Relaxed structures: I4/mcm Zr2Si(001) on Fm-3m KBr(100)

1 cell of Zr2Si(001) on 2 of KBr(100), with [010] along [001]; the film is strained by −1.1% and −1.1% in the plane and +0.9% along its normal. The learned potential PET-MAD placed the film on the substrate, for up to three pairs of terminations. DFT then relaxed up to 6 Å on each side of the interface, with the rest of the substrate held and the rest of the film rigid, and the same atoms of each slab alone.

The interface (12 Br, 12 K, 10 Si and 20 Zr atoms), relaxed in r2SCAN+rVV10:
54
Lattice="4.6282 4.6282 0 -4.6282 4.6282 0 0 0 44.8" pbc="T T F"
Br 0 4.626 6.749
Br 0 9.254 6.749
K -2.313 2.314 6.766
K -2.313 6.942 6.766
Br 2.309 2.313 10.03
K -4.617 4.636 10.02
K 0.012 4.636 10.02
Br 2.309 6.941 10.03
Br 0 0 13.3
K -2.314 2.314 13.3
K 2.314 2.314 13.3
Br 0 4.628 13.3
K 0 0 16.573
Br -2.314 2.314 16.573
Br 2.314 2.314 16.573
K 0 4.628 16.573
K 2.21 2.324 19.829
Br 4.57 4.596 19.84
Br -0.058 4.68 19.84
K 2.295 6.952 19.842
Br -2.236 2.332 23.014
K 4.454 4.474 23.138
K -0.176 4.818 23.139
Br 2.001 2.335 24.086
Zr 2.262 6.964 26.203
Zr 0.795 0.846 26.422
Zr 0.796 3.826 26.423
Zr -0.645 6.965 26.421
Si -1.522 4.618 27.596
Si 3.106 4.683 27.599
Zr -0.684 2.337 28.945
Zr 2.264 2.336 28.913
Zr 0.79 5.498 28.948
Zr 0.791 8.431 28.948
Si -1.524 4.648 30.296
Si 3.105 4.653 30.29
Zr 0.783 0.881 31.63
Zr 0.792 3.792 31.63
Zr -0.669 6.969 31.63
Zr 2.242 6.96 31.629
Si -1.527 4.65 32.96
Si 3.102 4.651 32.966
Zr -0.664 2.337 34.311
Zr 2.237 2.336 34.311
Zr 0.786 5.514 34.309
Zr 0.789 8.416 34.311
Si -1.528 4.652 35.611
Si 3.101 4.651 35.61
Zr 0.786 0.809 36.964
Zr -2.317 2.337 36.961
Zr 0.785 3.866 36.961
Zr -0.738 6.965 36.962
Si -1.527 4.651 38.076
Si 3.097 4.652 38.075

The strained slab of I4/mcm Zr2Si(001) alone (10 Si and 20 Zr atoms), relaxed in r2SCAN+rVV10:
30
Lattice="4.6282 4.6282 0 -4.6282 4.6282 0 0 0 25.6" pbc="T T F"
Zr 0.801 0.852 6.932
Zr 0.802 3.821 6.932
Zr -0.683 6.965 6.932
Zr 2.285 6.964 6.933
Si -1.513 4.651 8.174
Si 3.115 4.651 8.176
Zr -0.665 2.337 9.501
Zr 2.268 2.336 9.501
Zr 0.801 5.498 9.501
Zr 0.802 8.431 9.501
Si -1.513 4.651 10.863
Si 3.115 4.651 10.857
Zr 0.797 0.881 12.192
Zr 0.806 3.792 12.192
Zr -0.655 6.969 12.192
Zr 2.256 6.96 12.191
Si -1.513 4.65 13.522
Si 3.116 4.651 13.528
Zr -0.65 2.337 14.873
Zr 2.251 2.336 14.873
Zr 0.8 5.514 14.872
Zr 0.803 8.417 14.874
Si -1.514 4.653 16.173
Si 3.115 4.651 16.173
Zr 0.8 0.81 17.527
Zr -2.303 2.337 17.523
Zr 0.799 3.866 17.524
Zr -0.724 6.965 17.525
Si -1.513 4.651 18.639
Si 3.111 4.652 18.638

The interface (12 Br, 12 K, 10 Si and 20 Zr atoms), relaxed in r2SCAN+rVV10:
54
Lattice="4.6282 4.6282 0 -4.6282 4.6282 0 0 0 46.08" pbc="T T F"
K -2.313 2.314 6.973
Br 0 4.626 6.956
K -2.313 6.942 6.973
Br 0 9.254 6.956
Br 2.309 2.313 10.237
K -4.617 4.636 10.227
K 0.012 4.636 10.227
Br 2.309 6.941 10.237
Br 0 0 13.508
K -2.314 2.314 13.508
K 2.314 2.314 13.508
Br 0 4.628 13.508
K 0 0 16.78
Br -2.314 2.314 16.78
Br 2.314 2.314 16.78
K 0 4.628 16.78
K 2.292 2.341 19.96
K -2.344 2.384 20.034
Br -0.049 0.05 20.135
Br -0.003 4.671 20.111
Br 2.286 2.308 23.019
K 0.02 4.744 23.587
K 4.459 4.792 23.725
Br -2.336 2.726 24.846
Si 1.913 3.606 26.256
Zr -0.507 2.847 27.351
Zr 1.073 5.993 27.36
Zr 4.186 4.471 27.513
Zr -1.962 5.929 27.465
Si -2.772 3.637 28.741
Si 1.82 3.661 28.683
Zr 0.996 1.35 30.012
Zr -0.458 4.503 30.016
Zr 2.699 5.955 30.017
Zr -0.484 7.422 30.014
Si -2.782 3.65 31.373
Si 1.843 3.656 31.396
Zr -0.465 2.792 32.701
Zr 4.155 4.509 32.7
Zr -1.925 5.969 32.701
Zr 0.985 5.96 32.7
Si -2.783 3.65 34.046
Si 1.844 3.65 34.009
Zr 0.991 1.338 35.382
Zr -0.468 4.506 35.379
Zr 2.699 5.964 35.38
Zr -0.469 7.427 35.381
Si -2.784 3.653 36.688
Si 1.844 3.651 36.676
Zr -0.476 2.836 37.961
Zr 4.16 4.468 37.966
Zr -1.964 5.963 37.964
Zr 1.029 5.97 37.963
Si 1.84 3.654 39.133

The strained slab of I4/mcm Zr2Si(001) alone (10 Si and 20 Zr atoms), relaxed in r2SCAN+rVV10:
30
Lattice="4.6282 4.6282 0 -4.6282 4.6282 0 0 0 25.92" pbc="T T F"
Si 1.836 3.677 6.501
Zr -0.494 2.861 7.69
Zr 4.166 4.493 7.69
Zr -1.976 5.974 7.69
Zr 1.019 6.006 7.69
Si -2.792 3.676 8.954
Si 1.836 3.676 8.95
Zr 0.984 1.367 10.27
Zr -0.474 4.528 10.27
Zr 2.688 5.986 10.27
Zr -0.482 7.452 10.27
Si -2.792 3.676 11.628
Si 1.836 3.676 11.643
Zr -0.473 2.818 12.963
Zr 4.146 4.534 12.963
Zr -1.934 5.994 12.963
Zr 0.977 5.986 12.962
Si -2.791 3.676 14.308
Si 1.836 3.676 14.271
Zr 0.983 1.364 15.644
Zr -0.477 4.531 15.641
Zr 2.69 5.99 15.642
Zr -0.477 7.453 15.643
Si -2.793 3.679 16.95
Si 1.836 3.677 16.939
Zr -0.485 2.862 18.223
Zr 4.152 4.494 18.228
Zr -1.972 5.989 18.226
Zr 1.021 5.996 18.225
Si 1.832 3.68 19.395

The interface (12 Br, 12 K, 10 Si and 20 Zr atoms), relaxed in r2SCAN+rVV10:
54
Lattice="4.6282 4.6282 0 -4.6282 4.6282 0 0 0 44.8" pbc="T T F"
K -2.313 2.314 6.796
Br 0 4.626 6.779
K -2.313 6.942 6.796
Br 0 9.254 6.779
K -4.617 4.636 10.05
K 0.012 4.636 10.05
Br 2.309 2.313 10.061
Br 2.309 6.941 10.061
Br 0 0 13.331
K -2.314 2.314 13.331
K 2.314 2.314 13.331
Br 0 4.628 13.331
K 0 0 16.603
Br -2.314 2.314 16.603
Br 2.314 2.314 16.603
K 0 4.628 16.603
K 2.289 2.317 19.898
Br -0.03 4.628 19.855
Br 4.601 4.633 19.855
K 2.283 6.943 19.891
K -0.059 4.631 23.049
K 4.577 4.639 23.048
Br 2.259 2.325 23.233
Br 2.247 6.947 23.217
Si -0.202 4.662 26.38
Si 4.428 4.667 26.38
Zr 0.61 2.35 27.472
Zr -2.515 3.853 27.469
Zr 2.113 5.475 27.468
Zr -1.012 6.978 27.463
Si -0.201 4.665 28.805
Si 4.428 4.663 28.804
Zr -1.064 2.349 30.115
Zr 2.114 3.801 30.115
Zr -2.515 5.527 30.115
Zr 0.662 6.979 30.115
Si -0.2 4.664 31.461
Si 4.428 4.664 31.467
Zr 0.658 2.354 32.798
Zr -2.51 3.806 32.798
Zr 2.11 5.522 32.798
Zr -1.06 6.974 32.797
Si -0.2 4.664 34.139
Si 4.428 4.664 34.134
Zr -1.042 2.351 35.484
Zr 2.116 3.824 35.481
Zr -2.516 5.505 35.481
Zr 0.64 6.979 35.483
Si -0.2 4.665 36.771
Si 4.425 4.665 36.773
Zr 0.654 2.348 38.022
Zr -2.514 3.813 38.017
Zr 2.111 5.521 38.023
Zr -1.061 6.978 38.019

The strained slab of I4/mcm Zr2Si(001) alone (10 Si and 20 Zr atoms), relaxed in r2SCAN+rVV10:
30
Lattice="4.6282 4.6282 0 -4.6282 4.6282 0 0 0 25.6" pbc="T T F"
Si -0.2 4.664 6.955
Si 4.429 4.664 6.955
Zr 0.601 2.35 8.086
Zr -2.513 3.863 8.087
Zr 2.115 5.465 8.087
Zr -1 6.978 8.087
Si -0.199 4.664 9.409
Si 4.429 4.664 9.409
Zr -1.062 2.349 10.725
Zr 2.115 3.801 10.725
Zr -2.514 5.526 10.725
Zr 0.663 6.978 10.726
Si -0.199 4.663 12.072
Si 4.429 4.664 12.078
Zr 0.659 2.354 13.409
Zr -2.509 3.805 13.409
Zr 2.111 5.522 13.409
Zr -1.059 6.973 13.408
Si -0.198 4.664 14.75
Si 4.429 4.663 14.745
Zr -1.04 2.35 16.095
Zr 2.117 3.823 16.092
Zr -2.515 5.505 16.093
Zr 0.641 6.979 16.094
Si -0.198 4.664 17.382
Si 4.426 4.665 17.384
Zr 0.655 2.348 18.633
Zr -2.513 3.813 18.628
Zr 2.112 5.521 18.634
Zr -1.059 6.978 18.63
